Relaxed point defects in Ca3Nb4O12F2 (C2/c)

Each is one defect in a periodic cell, named by the atoms that it adds and removes. Nearby atoms may have rearranged, and its site needn't be the most stable one. Unless it was free, the lattice is the bulk crystal's, which may come from another functional.

Ca in place of one F atom (Ca25F15Nb32O96, charge +1), loosely relaxed in r2SCAN:
168
Lattice="0 -11.436 0 0.0079 -5.718 -10.4821 17.7481 2.859 0.0796" pbc="T T T"
O 1.46 -13.932 -10.373
F 8.926 -8.446 -10.375
O 1.475 -8.192 -10.385
F 8.833 -5 -10.405
O 6.064 -11.058 -10.312
O 6.049 -5.418 -10.275
O 11.466 -11.978 -9.895
O 16.422 -9.11 -9.947
O 11.478 -6.217 -9.948
O 16.436 -3.363 -9.934
O 3.65 -15.08 -9.789
O 3.868 -12.201 -9.766
O 3.653 -9.35 -9.78
O 3.865 -6.505 -9.789
Nb 12.636 -13.283 -9.396
Nb 15.278 -10.399 -9.414
Nb 12.708 -7.462 -9.41
Nb 15.309 -4.663 -9.375
Ca 17.723 -12.989 -9.102
Ca 7.46 -12.798 -9.147
Ca 10.227 -9.993 -9.063
Ca 7.495 -7.253 -9.03
Ca 17.725 -7.319 -9.048
Nb 2.462 -13.225 -8.862
Nb 2.465 -7.5 -8.861
Nb 5.026 -10.329 -8.822
Nb 5.019 -4.623 -8.813
Ca 10.411 -4.451 -8.794
O 13.837 -9.358 -8.565
O 14.11 -12.272 -8.545
O 14.114 -6.504 -8.475
O 13.887 -3.673 -8.46
O 6.195 -14.781 -8.323
O 1.324 -11.959 -8.286
O 6.219 -9.086 -8.267
O 1.336 -6.216 -8.307
F 8.927 -14.248 -8.116
O 16.332 -11.124 -7.953
O 11.666 -8.216 -7.971
F 8.794 -11.406 -7.856
F 8.87 -5.804 -7.855
O 16.332 -5.405 -7.892
O 1.461 -14.698 -7.755
O 1.456 -8.968 -7.762
O 11.687 -2.588 -7.846
O 6.039 -11.805 -7.709
F 8.913 -8.583 -7.667
O 6.07 -6.054 -7.678
O 11.517 -10.895 -7.312
O 16.39 -8.15 -7.317
O 16.441 -2.393 -7.336
O 3.647 -13.541 -7.173
O 3.66 -7.806 -7.168
O 3.87 -10.668 -7.142
O 11.637 -5.315 -7.149
O 3.879 -4.952 -7.137
Nb 15.278 -12.541 -6.833
Nb 12.756 -9.653 -6.825
Nb 15.285 -6.837 -6.747
Nb 12.808 -3.981 -6.716
Ca 10.189 -12.8 -6.616
Ca 7.525 -4.261 -6.578
Ca 17.709 -9.927 -6.466
Ca 17.736 -4.184 -6.477
Ca 7.533 -9.934 -6.449
Ca 10.255 -7.146 -6.393
Nb 5.029 -12.56 -6.228
Nb 2.437 -9.672 -6.25
Nb 5.033 -6.814 -6.205
Nb 2.451 -3.952 -6.235
O 14.154 -10.706 -5.983
O 13.839 -7.779 -5.883
O 13.907 -2.144 -5.896
O 14.199 -4.974 -5.83
O 1.308 -10.949 -5.679
O 6.251 -8.048 -5.689
O 1.331 -5.237 -5.671
O 6.217 -2.383 -5.707
O 11.673 -8.89 -5.388
O 16.348 -6.121 -5.278
F 8.785 -5.735 -5.265
F 8.932 -2.886 -5.328
O 16.331 -0.374 -5.337
F 8.831 -11.507 -5.24
O 11.78 -3.291 -5.228
O 1.459 -13.92 -5.135
O 6.069 -11.119 -5.088
O 1.47 -8.192 -5.141
O 6.057 -5.336 -5.085
O 11.585 -12.019 -4.86
F 8.909 -8.678 -4.889
O 16.444 -9.107 -4.685
O 16.477 -3.385 -4.694
O 3.632 -9.362 -4.563
O 11.424 -6.271 -4.56
O 3.88 -12.226 -4.529
O 3.891 -6.505 -4.517
O 3.646 -3.635 -4.542
Nb 15.313 -10.425 -4.192
Ca 10.409 -10.269 -4.186
Nb 12.784 -1.776 -4.195
Nb 12.671 -7.533 -4.101
Nb 15.329 -4.665 -4.137
Ca 10.191 -4.325 -3.986
Ca 7.517 -7.15 -3.868
Ca 7.52 -1.499 -3.943
Ca 17.714 -7.311 -3.819
Ca 17.718 -1.563 -3.841
Nb 4.988 -10.377 -3.652
Nb 2.459 -7.498 -3.622
Nb 5.044 -4.608 -3.598
Nb 2.454 -1.799 -3.618
O 13.767 -9.35 -3.549
O 14.119 -6.424 -3.297
O 13.937 -3.577 -3.259
O 14.159 -0.754 -3.274
O 6.151 -9.068 -3.158
O 6.218 -3.335 -3.066
O 1.327 -11.954 -3.048
O 1.333 -6.222 -3.049
O 11.479 -8.289 -2.656
F 8.785 -5.541 -2.659
O 16.353 -5.415 -2.663
O 11.761 -2.375 -2.678
O 16.367 0.296 -2.651
F 8.93 -2.72 -2.588
F 8.908 -11.154 -2.548
O 1.474 -8.977 -2.522
O 6.051 -6.064 -2.459
O 1.472 -3.266 -2.518
O 6.082 -11.785 -2.442
O 11.565 -5.015 -2.18
O 16.303 -8.152 -2.097
O 16.43 -2.408 -2.068
O 11.698 0.552 -2.136
O 3.906 -10.656 -1.908
O 3.644 -7.797 -1.912
O 3.886 -4.935 -1.894
O 3.656 -2.096 -1.932
F 8.597 -8.147 -1.794
Nb 12.985 -9.584 -1.685
Nb 15.22 -6.802 -1.578
Nb 12.803 -3.835 -1.564
Nb 15.346 -1.067 -1.521
Ca 10.323 -6.607 -1.386
Ca 7.117 -9.945 -1.315
Ca 10.088 -9.655 -1.334
Ca 7.522 -4.146 -1.263
Ca 10.306 -1.466 -1.251
Ca 17.73 -4.187 -1.22
Ca 17.717 1.541 -1.216
Nb 2.463 -9.67 -1.002
Nb 5.005 -6.777 -0.982
Nb 2.448 -3.954 -0.988
Nb 5.026 -1.126 -0.968
O 13.725 -7.827 -0.702
O 14.09 -4.958 -0.654
O 13.851 -2.053 -0.646
O 14.25 0.781 -0.627
O 1.317 -10.943 -0.458
O 6.181 -8.044 -0.404
O 1.323 -5.236 -0.423
O 6.209 -2.373 -0.409
O 16.263 -6.113 -0.074
O 11.665 -3.179 -0.099
O 11.666 -9.031 0.032
F 8.825 -5.623 0.005
O 16.356 -0.424 0

Ca in place of one F atom (Ca25F15Nb32O96, charge +3), loosely relaxed in r2SCAN:
168
Lattice="0 -11.436 0 0.0079 -5.718 -10.4821 17.7481 2.859 0.0796" pbc="T T T"
O 1.443 -13.952 -10.357
F 8.926 -8.457 -10.382
O 1.45 -8.222 -10.357
F 8.839 -5.001 -10.434
O 6.063 -11.062 -10.32
O 6.05 -5.433 -10.278
O 16.418 -9.095 -9.975
O 11.488 -6.225 -9.958
O 11.514 -11.985 -9.915
O 16.45 -3.385 -9.939
O 3.647 -15.074 -9.795
O 3.864 -12.196 -9.78
O 3.646 -9.345 -9.79
O 3.86 -6.506 -9.802
Nb 12.694 -13.265 -9.401
Nb 15.281 -10.364 -9.41
Nb 12.704 -7.465 -9.393
Nb 15.347 -4.672 -9.334
Ca 0.035 -15.859 -9.187
Ca 7.441 -12.804 -9.156
Ca 0.012 -10.154 -9.157
Ca 10.194 -10 -9.069
Ca 7.47 -7.255 -9.052
Nb 2.467 -13.218 -8.872
Nb 2.474 -7.5 -8.865
Nb 5.023 -10.329 -8.837
Nb 5.018 -4.624 -8.824
Ca 10.389 -4.457 -8.818
O 14.074 -12.257 -8.483
O 13.856 -9.36 -8.504
O 14.119 -6.511 -8.457
O 13.897 -3.671 -8.48
O 6.195 -14.781 -8.339
O 1.331 -11.937 -8.315
O 6.21 -9.08 -8.282
O 1.345 -6.208 -8.314
F 8.936 -14.252 -8.152
F 8.797 -11.416 -7.875
O 16.276 -11.071 -7.901
O 11.686 -8.196 -7.922
F 8.875 -5.818 -7.875
O 16.334 -5.383 -7.852
O 11.698 -2.59 -7.901
O 1.434 -14.663 -7.735
O 6.04 -11.796 -7.714
O 1.436 -8.946 -7.743
F 8.914 -8.596 -7.681
O 6.071 -6.048 -7.682
O 11.505 -10.888 -7.299
O 16.406 -8.13 -7.33
O 16.442 -2.383 -7.348
O 3.636 -13.542 -7.182
O 3.868 -10.669 -7.157
O 3.653 -7.811 -7.173
O 11.642 -5.312 -7.18
O 3.876 -4.949 -7.151
Nb 15.303 -12.541 -6.811
Nb 12.745 -9.658 -6.812
Ca 10.163 -12.825 -6.652
Nb 15.29 -6.848 -6.736
Nb 12.806 -3.988 -6.733
Ca 0.025 -12.767 -6.568
Ca 0.047 -7.039 -6.553
Ca 7.505 -4.266 -6.589
Ca 7.502 -9.946 -6.477
Ca 10.196 -7.148 -6.418
Nb 2.447 -9.674 -6.26
Nb 5.027 -12.561 -6.243
Nb 5.034 -6.817 -6.216
Nb 2.46 -3.946 -6.246
O 14.095 -10.675 -5.85
O 13.929 -2.135 -5.883
O 13.856 -7.797 -5.831
O 14.182 -4.981 -5.824
O 1.323 -10.963 -5.695
O 6.25 -8.053 -5.706
O 1.341 -5.243 -5.691
O 6.207 -2.392 -5.725
F 8.933 -2.891 -5.357
F 8.805 -11.534 -5.28
O 11.702 -8.916 -5.317
F 8.801 -5.728 -5.273
O 16.302 -0.394 -5.282
O 16.311 -6.151 -5.234
O 11.796 -3.306 -5.239
O 1.433 -13.946 -5.114
O 6.067 -11.13 -5.096
O 1.446 -8.223 -5.116
O 6.061 -5.347 -5.088
O 11.564 -12.056 -4.865
F 8.925 -8.666 -4.908
O 16.447 -9.101 -4.714
O 16.476 -3.393 -4.706
O 3.627 -9.358 -4.571
O 11.462 -6.248 -4.619
O 3.637 -3.633 -4.551
O 3.876 -12.227 -4.544
O 3.89 -6.506 -4.53
Nb 15.326 -10.396 -4.185
Ca 10.35 -10.322 -4.242
Nb 12.78 -1.784 -4.195
Nb 12.66 -7.492 -4.123
Nb 15.334 -4.659 -4.143
Ca 10.158 -4.292 -3.993
Ca 7.491 -1.509 -3.959
Ca 0.031 -10.155 -3.915
Ca 7.496 -7.142 -3.886
Ca 0.034 -4.426 -3.94
Nb 4.986 -10.378 -3.666
Nb 2.47 -7.5 -3.628
Nb 5.04 -4.608 -3.611
Nb 2.461 -1.796 -3.626
O 13.89 -9.318 -3.259
O 6.15 -9.068 -3.177
O 14.066 -6.488 -3.208
O 13.942 -3.591 -3.244
O 14.138 -0.751 -3.24
O 1.341 -11.938 -3.065
O 1.344 -6.212 -3.069
O 6.209 -3.332 -3.08
F 8.792 -5.536 -2.673
O 11.778 -2.373 -2.659
F 8.903 -11.156 -2.577
O 11.593 -8.215 -2.615
O 16.308 -5.377 -2.62
F 8.932 -2.724 -2.61
O 16.305 0.375 -2.642
O 6.078 -11.784 -2.451
O 1.454 -8.949 -2.498
O 6.052 -6.052 -2.463
O 1.439 -3.233 -2.494
O 11.561 -5.017 -2.204
O 11.664 0.55 -2.154
O 16.394 -8.107 -2.084
O 16.447 -2.385 -2.1
O 3.909 -10.652 -1.918
O 3.641 -7.799 -1.921
O 3.878 -4.934 -1.91
O 3.645 -2.101 -1.937
F 8.588 -8.12 -1.825
Nb 12.938 -9.664 -1.568
Nb 12.795 -3.856 -1.558
Nb 15.28 -6.808 -1.542
Nb 15.324 -1.105 -1.537
Ca 10.021 -9.642 -1.385
Ca 10.306 -6.588 -1.381
Ca 7.08 -9.939 -1.321
Ca 0.036 -7.037 -1.312
Ca 7.503 -4.157 -1.279
Ca 0.024 -1.322 -1.303
Ca 10.275 -1.49 -1.248
Nb 2.474 -9.67 -1.007
Nb 5.003 -6.772 -0.993
Nb 2.454 -3.951 -0.996
Nb 5.024 -1.131 -0.982
O 13.813 -7.854 -0.651
O 14.086 -4.959 -0.616
O 13.876 -2.074 -0.62
O 14.139 0.729 -0.563
O 1.338 -10.956 -0.465
O 6.174 -8.044 -0.415
O 1.326 -5.241 -0.442
O 6.204 -2.38 -0.427
O 11.684 -3.193 -0.072
O 11.673 -9.053 -0.045
O 16.253 -6.138 -0.01
F 8.833 -5.619 0.003
O 16.312 -0.401 -0.023

Ca in place of one F atom (Ca25F15Nb32O96, charge +2, atomic moments summing to 0.9 μB), loosely relaxed in r2SCAN:
168
Lattice="0 -11.436 0 0.0079 -5.718 -10.4821 17.7481 2.859 0.0796" pbc="T T T"
O 1.451 -13.941 -10.363
F 8.929 -8.448 -10.381
O 1.465 -8.209 -10.369
F 8.825 -4.92 -10.406
O 6.065 -11.059 -10.314
O 6.051 -5.424 -10.277
O 16.415 -9.106 -9.964
O 11.48 -6.219 -9.959
O 11.494 -11.985 -9.913
O 16.447 -3.378 -9.935
O 3.648 -15.078 -9.79
O 3.868 -12.201 -9.77
O 3.65 -9.349 -9.782
O 3.865 -6.507 -9.793
Nb 12.664 -13.284 -9.416
Nb 15.272 -10.381 -9.409
Nb 12.702 -7.461 -9.406
Nb 15.33 -4.671 -9.355
Ca 0.007 -15.857 -9.18
Ca 7.451 -12.805 -9.144
Ca 10.21 -9.997 -9.068
Ca 17.745 -7.315 -9.057
Ca 7.477 -7.265 -9.036
Nb 2.464 -13.223 -8.864
Nb 2.471 -7.501 -8.861
Nb 5.024 -10.333 -8.828
Nb 5.02 -4.624 -8.818
Ca 10.403 -4.445 -8.807
O 14.097 -12.266 -8.528
O 13.846 -9.359 -8.526
O 14.113 -6.51 -8.466
O 13.897 -3.674 -8.469
O 6.196 -14.78 -8.331
O 1.325 -11.952 -8.294
O 6.214 -9.087 -8.27
O 1.341 -6.213 -8.309
F 8.934 -14.25 -8.115
O 11.671 -8.206 -7.955
F 8.798 -11.414 -7.865
O 16.301 -11.095 -7.932
F 8.878 -5.817 -7.879
O 16.329 -5.397 -7.866
O 11.699 -2.585 -7.875
O 1.445 -8.957 -7.751
O 1.447 -14.683 -7.743
O 6.04 -11.803 -7.708
F 8.911 -8.595 -7.677
O 6.073 -6.05 -7.679
O 11.51 -10.896 -7.314
O 16.391 -8.145 -7.322
O 16.438 -2.389 -7.342
O 3.641 -13.544 -7.175
O 3.658 -7.81 -7.169
O 11.638 -5.31 -7.166
O 3.868 -10.671 -7.148
O 3.877 -4.952 -7.143
Nb 15.285 -12.543 -6.827
Nb 12.746 -9.66 -6.817
Nb 15.286 -6.843 -6.744
Nb 12.804 -3.979 -6.726
Ca 10.181 -12.813 -6.631
Ca 0.018 -7.04 -6.554
Ca 7.518 -4.264 -6.588
Ca 7.516 -9.944 -6.461
Ca 17.734 -9.921 -6.469
Ca 10.219 -7.148 -6.42
Nb 2.441 -9.675 -6.253
Nb 5.029 -12.563 -6.233
Nb 5.034 -6.815 -6.209
Nb 2.454 -3.952 -6.239
O 14.103 -10.692 -5.909
O 13.836 -7.784 -5.86
O 13.914 -2.14 -5.889
O 14.184 -4.979 -5.824
O 1.313 -10.957 -5.687
O 6.252 -8.05 -5.7
O 1.332 -5.239 -5.679
O 6.212 -2.391 -5.714
O 11.676 -8.899 -5.359
F 8.819 -11.521 -5.256
O 16.322 -6.141 -5.253
F 8.798 -5.73 -5.276
F 8.931 -2.886 -5.339
O 16.309 -0.375 -5.323
O 11.786 -3.294 -5.233
O 1.444 -13.936 -5.121
O 6.069 -11.127 -5.09
O 1.456 -8.208 -5.126
O 6.063 -5.341 -5.085
O 11.573 -12.034 -4.862
F 8.916 -8.673 -4.903
O 16.453 -9.101 -4.686
O 16.47 -3.391 -4.7
O 3.627 -9.362 -4.565
O 11.444 -6.256 -4.607
O 3.878 -12.228 -4.536
O 3.892 -6.506 -4.521
O 3.642 -3.635 -4.545
Nb 15.322 -10.407 -4.179
Ca 10.375 -10.296 -4.213
Nb 12.784 -1.773 -4.193
Nb 12.664 -7.503 -4.126
Nb 15.327 -4.664 -4.142
Ca 10.171 -4.3 -3.993
Ca 7.503 -1.505 -3.951
Ca 7.508 -7.144 -3.881
Ca 17.741 -1.558 -3.85
Ca 17.748 -7.304 -3.826
Nb 4.986 -10.378 -3.658
Nb 2.464 -7.498 -3.624
Nb 5.044 -4.608 -3.604
Nb 2.458 -1.799 -3.62
O 13.811 -9.312 -3.416
O 6.147 -9.066 -3.173
O 14.079 -6.467 -3.239
O 13.942 -3.586 -3.249
O 14.146 -0.752 -3.249
O 1.337 -11.946 -3.054
O 1.338 -6.214 -3.06
O 6.214 -3.332 -3.07
F 8.789 -5.528 -2.67
O 11.773 -2.374 -2.669
O 11.559 -8.23 -2.636
O 16.325 -5.4 -2.643
F 8.933 -2.718 -2.6
O 16.342 0.322 -2.635
F 8.905 -11.152 -2.548
O 1.462 -8.96 -2.507
O 6.054 -6.057 -2.46
O 1.456 -3.251 -2.503
O 6.081 -11.785 -2.446
O 11.566 -5.015 -2.203
O 11.661 0.548 -2.153
O 16.36 -8.131 -2.086
O 16.442 -2.403 -2.084
O 3.908 -10.653 -1.911
F 8.598 -8.125 -1.855
O 3.644 -7.797 -1.914
O 3.884 -4.935 -1.9
O 3.651 -2.099 -1.932
Nb 12.965 -9.65 -1.63
Nb 15.263 -6.811 -1.552
Nb 12.8 -3.846 -1.561
Nb 15.343 -1.088 -1.521
Ca 10.058 -9.627 -1.364
Ca 10.314 -6.587 -1.391
Ca 7.097 -9.937 -1.322
Ca 0.01 -7.041 -1.307
Ca 7.513 -4.15 -1.27
Ca 10.293 -1.472 -1.258
Ca 0 -1.326 -1.298
Nb 2.468 -9.669 -1.002
Nb 5.008 -6.774 -0.986
Nb 2.451 -3.954 -0.99
Nb 5.027 -1.128 -0.974
O 13.786 -7.85 -0.693
O 14.087 -4.962 -0.633
O 13.862 -2.069 -0.632
O 14.215 0.745 -0.597
O 1.328 -10.95 -0.46
O 6.187 -8.04 -0.411
O 1.326 -5.241 -0.429
O 6.208 -2.376 -0.415
O 11.674 -3.191 -0.087
O 11.682 -9.047 -0.01
O 16.263 -6.129 -0.042
F 8.83 -5.627 0.003
O 16.341 -0.425 0.003

Ca in place of one O atom (Ca25F16Nb32O95, charge +2), loosely relaxed in r2SCAN:
168
Lattice="0 -11.436 0 0.0079 -5.718 -10.4821 17.7481 2.859 0.0796" pbc="T T T"
O 1.508 -13.928 -10.393
O 6.11 -11.094 -10.358
F 8.957 -8.513 -10.406
O 1.489 -8.241 -10.367
O 5.942 -5.461 -10.409
F 8.927 -14.29 -10.216
O 3.733 -6.625 -10.218
O 11.521 -6.246 -9.961
O 11.538 -11.922 -9.909
O 16.444 -9.065 -9.932
O 16.41 -3.338 -9.942
O 3.917 -12.248 -9.782
O 3.575 -15.195 -9.717
O 3.676 -9.354 -9.744
Nb 12.7 -13.198 -9.388
Nb 15.302 -10.345 -9.39
Nb 12.733 -7.487 -9.406
Nb 15.273 -4.615 -9.383
Ca 7.664 -12.48 -9.275
Ca 7.283 -4.125 -9.26
Ca 0.027 -10.099 -9.18
Ca 10.447 -4.405 -9.154
Ca 17.751 -12.995 -9.094
Ca 10.299 -9.97 -9.096
Ca 7.503 -7.34 -9.135
Nb 2.475 -13.228 -8.871
Nb 5.035 -10.389 -8.862
Nb 4.417 -5.293 -8.917
Nb 2.556 -7.497 -8.772
O 14.095 -12.21 -8.455
O 13.885 -9.338 -8.481
O 14.105 -6.479 -8.472
O 13.836 -3.629 -8.466
O 1.348 -6.222 -8.35
O 1.357 -11.931 -8.315
O 6.246 -9.14 -8.328
O 16.298 -11.064 -7.883
O 11.699 -8.216 -7.927
F 8.693 -5.376 -7.916
O 16.29 -5.322 -7.885
O 11.584 -2.55 -7.947
F 8.038 -14.143 -7.769
O 6.039 -11.898 -7.79
F 8.904 -11.312 -7.844
F 8.932 -8.438 -7.764
O 6.023 -5.829 -7.789
O 1.433 -14.66 -7.741
O 1.442 -8.929 -7.712
O 11.574 -10.925 -7.309
O 16.441 -8.065 -7.34
O 11.542 -5.243 -7.294
O 16.421 -2.369 -7.331
O 3.664 -13.562 -7.189
O 3.878 -10.694 -7.174
O 3.644 -7.87 -7.005
O 3.838 -4.964 -6.993
Nb 15.288 -12.523 -6.77
Nb 12.752 -9.658 -6.781
Nb 15.3 -6.791 -6.778
Nb 12.713 -3.959 -6.756
Ca 0.013 -7.028 -6.553
Ca 10.261 -12.71 -6.483
Ca 7.589 -9.869 -6.487
Ca 17.746 -9.867 -6.482
Ca 10.281 -7.106 -6.441
Nb 5.036 -12.545 -6.261
Nb 2.461 -9.683 -6.257
Nb 5.026 -6.736 -6.196
Ca 7.55 -4.237 -6.165
Nb 2.404 -3.909 -6.201
O 13.889 -7.795 -5.864
O 13.861 -2.075 -5.864
O 14.119 -10.66 -5.836
O 6.318 -7.953 -5.849
O 14.106 -4.944 -5.839
O 1.316 -10.951 -5.671
O 1.274 -5.208 -5.675
O 6.192 -2.391 -5.706
O 11.703 -8.91 -5.314
O 16.304 -6.092 -5.269
O 11.708 -3.218 -5.28
O 16.301 -0.381 -5.264
F 8.84 -11.394 -5.24
O 6.041 -11.043 -5.202
F 8.893 -5.731 -5.224
F 9.025 -2.847 -5.222
O 1.435 -13.9 -5.113
F 8.953 -8.584 -5.122
O 1.44 -8.212 -5.101
O 6.048 -5.405 -4.991
O 11.544 -11.931 -4.691
O 16.432 -9.072 -4.71
O 11.573 -6.2 -4.683
O 16.427 -3.356 -4.704
O 3.88 -12.199 -4.568
O 3.628 -9.34 -4.574
O 3.893 -6.523 -4.495
O 3.631 -3.658 -4.52
Nb 12.744 -7.475 -4.165
Nb 12.727 -1.76 -4.154
Nb 15.308 -10.359 -4.145
Nb 15.301 -4.641 -4.14
Ca 7.611 -1.514 -3.98
Ca 10.276 -10.053 -3.883
Ca 7.551 -7.193 -3.913
Ca 17.744 -7.28 -3.84
Ca 10.281 -4.36 -3.842
Ca 17.729 -1.557 -3.82
Nb 5.004 -10.345 -3.71
Nb 2.454 -7.512 -3.616
Nb 2.478 -1.772 -3.622
Nb 4.973 -4.637 -3.512
O 13.884 -9.352 -3.245
O 6.192 -9.058 -3.186
O 14.126 -6.491 -3.214
O 13.883 -3.633 -3.24
O 14.115 -0.769 -3.215
O 1.338 -6.219 -3.053
O 6.239 -3.399 -3.108
O 1.355 -11.934 -3.03
O 11.699 -8.214 -2.697
O 11.705 -2.495 -2.669
F 8.901 -0.061 -2.658
O 6.158 -11.78 -2.613
F 8.844 -5.743 -2.635
O 16.316 -5.35 -2.643
F 8.944 -2.847 -2.589
O 16.319 0.369 -2.644
O 1.458 -8.964 -2.503
F 8.928 -8.573 -2.491
O 1.465 -3.241 -2.514
O 6.07 -6.158 -2.425
O 16.419 -8.094 -2.074
O 11.565 -5.224 -2.065
O 16.422 -2.367 -2.061
O 3.747 -2.194 -2.071
O 11.548 0.508 -2.069
O 3.902 -10.69 -2.005
O 3.688 -7.854 -1.898
O 3.916 -4.977 -1.828
Ca 7.514 -10.059 -1.638
Nb 12.732 -9.66 -1.567
Nb 15.293 -6.805 -1.515
Nb 12.741 -3.952 -1.545
Nb 15.291 -1.076 -1.517
Ca 10.265 -7.067 -1.272
Ca 0.006 -7.034 -1.29
Ca 7.585 -4.204 -1.337
Ca 10.229 -1.375 -1.274
Ca 0.016 -1.327 -1.271
Nb 5.146 -1.165 -1.183
Nb 2.484 -9.699 -1.041
Nb 5.084 -6.901 -0.953
Nb 2.433 -3.914 -0.97
O 13.873 -7.778 -0.59
O 14.124 -4.938 -0.6
O 13.888 -2.078 -0.605
O 14.097 0.782 -0.594
O 1.305 -10.929 -0.474
O 6.288 -2.402 -0.507
O 1.332 -5.238 -0.448
O 6.256 -8.166 -0.23
O 11.69 -8.9 -0.098
F 8.971 -5.533 -0.062
O 11.718 -3.214 -0.063
O 16.318 -6.077 -0.025
O 16.296 -0.35 -0.018
F 8.685 0.159 0.018

Ca in place of one O atom (Ca25F16Nb32O95, charge +4), loosely relaxed in r2SCAN:
168
Lattice="0 -11.436 0 0.0079 -5.718 -10.4821 17.7481 2.859 0.0796" pbc="T T T"
O 1.551 -13.927 -10.413
O 6.086 -11.082 -10.383
F 8.944 -8.519 -10.387
O 1.375 -8.304 -10.409
F 8.923 -14.339 -10.251
O 5.843 -5.32 -10.345
O 3.714 -6.665 -9.961
O 11.521 -6.249 -9.957
O 11.539 -11.92 -9.9
O 16.422 -9.09 -9.943
O 16.411 -3.345 -9.933
O 3.911 -12.245 -9.805
O 3.612 -9.397 -9.802
O 3.68 -15.131 -9.728
Nb 12.695 -13.199 -9.379
Nb 15.28 -10.37 -9.388
Nb 12.734 -7.489 -9.4
Nb 15.265 -4.623 -9.379
Ca 7.663 -12.472 -9.272
Ca 7.37 -4.139 -9.213
Ca 17.721 -13.002 -9.092
Ca 10.307 -9.978 -9.088
Ca 7.547 -7.343 -9.081
Ca 17.676 -7.324 -9.123
Ca 10.49 -4.407 -9.14
Nb 4.412 -5.217 -8.955
Nb 2.479 -13.202 -8.859
Nb 5.026 -10.379 -8.874
Nb 2.304 -7.734 -8.842
O 14.102 -12.211 -8.456
O 13.888 -9.347 -8.476
O 14.114 -6.482 -8.466
O 13.843 -3.633 -8.455
O 6.254 -9.156 -8.351
O 1.366 -6.277 -8.352
O 1.344 -11.934 -8.295
O 16.315 -11.098 -7.909
O 11.707 -8.219 -7.922
F 8.747 -5.393 -7.896
O 16.316 -5.35 -7.908
O 11.592 -2.557 -7.94
O 1.464 -14.683 -7.775
F 8.093 -14.12 -7.767
O 6.001 -11.887 -7.802
F 8.891 -11.311 -7.837
O 6.049 -5.7 -7.796
O 1.421 -9.04 -7.702
F 8.945 -8.452 -7.74
O 3.787 -7.677 -7.355
O 11.576 -10.927 -7.303
O 16.425 -8.088 -7.322
O 11.566 -5.251 -7.285
O 16.421 -2.383 -7.326
O 3.663 -13.542 -7.182
O 3.865 -10.646 -7.175
O 3.798 -4.954 -7.116
Nb 15.284 -12.533 -6.769
Nb 12.752 -9.659 -6.776
Nb 15.295 -6.793 -6.772
Nb 12.724 -3.96 -6.744
Ca 10.269 -12.707 -6.479
Ca 7.611 -9.878 -6.479
Ca 17.692 -9.892 -6.478
Ca 10.303 -7.103 -6.433
Ca 17.697 -4.158 -6.439
Nb 5.047 -12.542 -6.242
Nb 2.463 -9.742 -6.172
Nb 5.054 -6.717 -6.219
Ca 7.614 -4.21 -6.164
Nb 2.386 -3.884 -6.194
O 6.32 -7.941 -5.863
O 13.898 -7.794 -5.852
O 13.868 -2.08 -5.854
O 14.123 -10.67 -5.837
O 14.119 -4.952 -5.831
O 1.282 -5.197 -5.679
O 6.212 -2.375 -5.701
O 1.339 -10.999 -5.604
O 11.706 -8.902 -5.313
O 16.334 -6.064 -5.294
O 11.711 -3.215 -5.278
O 16.319 -0.367 -5.29
F 8.836 -11.393 -5.227
O 6.036 -11.034 -5.181
O 1.527 -8.171 -5.19
F 8.905 -5.729 -5.212
F 9.038 -2.82 -5.191
O 1.449 -13.88 -5.129
F 8.949 -8.587 -5.118
O 6.068 -5.353 -5.041
O 11.547 -11.926 -4.686
O 16.42 -9.079 -4.704
O 11.579 -6.194 -4.672
O 16.414 -3.346 -4.683
O 3.656 -9.344 -4.574
O 3.915 -6.536 -4.576
O 3.888 -12.206 -4.537
O 3.654 -3.658 -4.536
Nb 12.742 -7.474 -4.159
Nb 12.721 -1.761 -4.151
Nb 15.289 -10.369 -4.146
Nb 15.287 -4.642 -4.13
Ca 10.292 -10.049 -3.883
Ca 7.6 -7.179 -3.909
Ca 7.636 -1.489 -3.948
Ca 17.657 -7.299 -3.826
Ca 10.293 -4.346 -3.827
Ca 17.688 -1.558 -3.817
Nb 5.034 -10.35 -3.671
Nb 2.483 -7.497 -3.636
Nb 5.022 -4.627 -3.553
Nb 2.471 -1.775 -3.607
O 13.888 -9.357 -3.236
O 6.207 -9.054 -3.172
O 14.13 -6.487 -3.211
O 13.888 -3.633 -3.224
O 14.115 -0.768 -3.218
O 1.347 -6.234 -3.07
O 6.221 -3.367 -3.062
O 1.344 -11.948 -3.016
O 11.704 -8.218 -2.693
O 16.332 -5.386 -2.667
O 11.702 -2.502 -2.667
O 16.33 0.335 -2.669
O 6.151 -11.774 -2.552
F 8.896 -11.458 -2.636
O 1.468 -8.993 -2.588
F 8.827 -5.701 -2.621
F 8.937 -2.82 -2.57
F 8.944 -8.523 -2.503
O 6.055 -6.163 -2.461
O 1.503 -3.284 -2.544
O 16.395 -8.112 -2.065
O 11.567 -5.222 -2.059
O 16.417 -2.382 -2.052
O 11.547 0.506 -2.06
O 3.907 -10.688 -1.952
O 3.706 -2.15 -1.973
O 3.686 -7.854 -1.931
O 3.891 -5.019 -1.901
Ca 7.573 -9.985 -1.609
Nb 12.731 -9.663 -1.56
Nb 15.271 -6.811 -1.508
Nb 12.738 -3.95 -1.534
Nb 15.278 -1.088 -1.521
Ca 10.286 -7.046 -1.273
Ca 7.605 -4.166 -1.308
Ca 10.237 -1.372 -1.268
Ca 17.707 -4.198 -1.22
Ca 17.688 1.546 -1.215
Nb 2.444 -9.656 -1.088
Nb 5.097 -1.116 -1.145
Nb 5.1 -6.905 -0.968
Nb 2.45 -4.03 -1.034
O 13.873 -7.786 -0.578
O 14.122 -4.958 -0.601
O 13.886 -2.087 -0.598
O 14.097 0.776 -0.59
O 1.339 -10.923 -0.461
O 1.319 -5.291 -0.453
O 6.256 -2.308 -0.454
O 6.269 -8.156 -0.243
O 11.692 -8.892 -0.094
F 8.963 -5.537 -0.055
O 11.714 -3.211 -0.057
O 16.333 -6.077 -0.047
O 16.291 -0.348 -0.036
F 8.609 0.111 0.039
